Relaxed surfaces of C3Ta4Au2 (P-3m1)

Miller indices refer to the conventional cell with roughly a = 3.1 Å, c = 14.2 Å. A slab's termination, or an adsorbate's site, needn't be the most stable one. Unless it was free, the lattice is the bulk crystal's, which may come from another functional.

A (0001) slab (2 Au, 3 C and 4 Ta atoms), relaxed in RPBE:
9
Lattice="3.1686 0 0 -1.5843 2.7441 0 0 0 26.991" pbc="T T F"
Au 1.584 0.915 7.455
Ta 0 0 9.678
C 0 1.829 10.864
Ta 1.584 0.915 12.158
C 0 0 13.495
Ta 0 1.829 14.833
C 1.584 0.915 16.127
Ta 0 0 17.313
Au 0 1.829 19.536

A (0001) slab with CO added as an adsorbate (6 Au, 10 C, 1 O and 12 Ta atoms), relaxed in RPBE with the first 21 atoms held:
29
Lattice="0 5.4882 0 -4.7529 2.7441 0 0 0 26.991" pbc="T T F"
Au -1.584 0.915 6.205
Au -3.169 3.659 6.205
Au 0 3.659 6.205
Ta 0 0 8.428
Ta -1.584 2.744 8.428
Ta -3.169 5.488 8.428
C -3.169 1.829 9.614
C 0 1.829 9.614
C -1.584 4.574 9.614
Ta -1.584 0.915 10.908
Ta -3.169 3.659 10.908
Ta 0 3.659 10.908
C 0 0 12.245
C -1.584 2.744 12.245
C -3.169 5.488 12.245
Ta -3.169 1.829 13.583
Ta 0 1.829 13.583
Ta -1.584 4.574 13.583
C -1.584 0.915 14.877
C -3.169 3.659 14.877
C 0 3.659 14.877
Ta -1.584 2.755 16.064
Ta -3.159 5.482 16.064
Ta -0.01 5.482 16.063
Au -4.752 4.571 18.234
Au -3.168 7.315 18.234
Au -1.586 4.57 18.412
C -1.584 4.553 20.449
O -1.585 4.537 21.601

A (0001) slab with CO added as an adsorbate (6 Au, 10 C, 1 O and 12 Ta atoms), relaxed in RPBE with the first 21 atoms held:
29
Lattice="0 5.4882 0 -4.7529 2.7441 0 0 0 26.991" pbc="T T F"
Au -1.584 0.915 6.205
Au -3.169 3.659 6.205
Au 0 3.659 6.205
Ta 0 0 8.428
Ta -1.584 2.744 8.428
Ta -3.169 5.488 8.428
C -3.169 1.829 9.614
C 0 1.829 9.614
C -1.584 4.574 9.614
Ta -1.584 0.915 10.908
Ta -3.169 3.659 10.908
Ta 0 3.659 10.908
C 0 0 12.245
C -1.584 2.744 12.245
C -3.169 5.488 12.245
Ta -3.169 1.829 13.583
Ta 0 1.829 13.583
Ta -1.584 4.574 13.583
C -1.584 0.915 14.877
C -3.169 3.659 14.877
C 0 3.659 14.877
Ta -4.752 2.743 16.034
Ta -1.579 2.767 16.077
Ta -3.185 5.472 16.077
Au -3.157 1.822 18.23
Au -0.002 1.794 18.335
Au -1.555 4.593 18.335
C -0.759 0.438 20.062
O -0.742 0.429 21.225
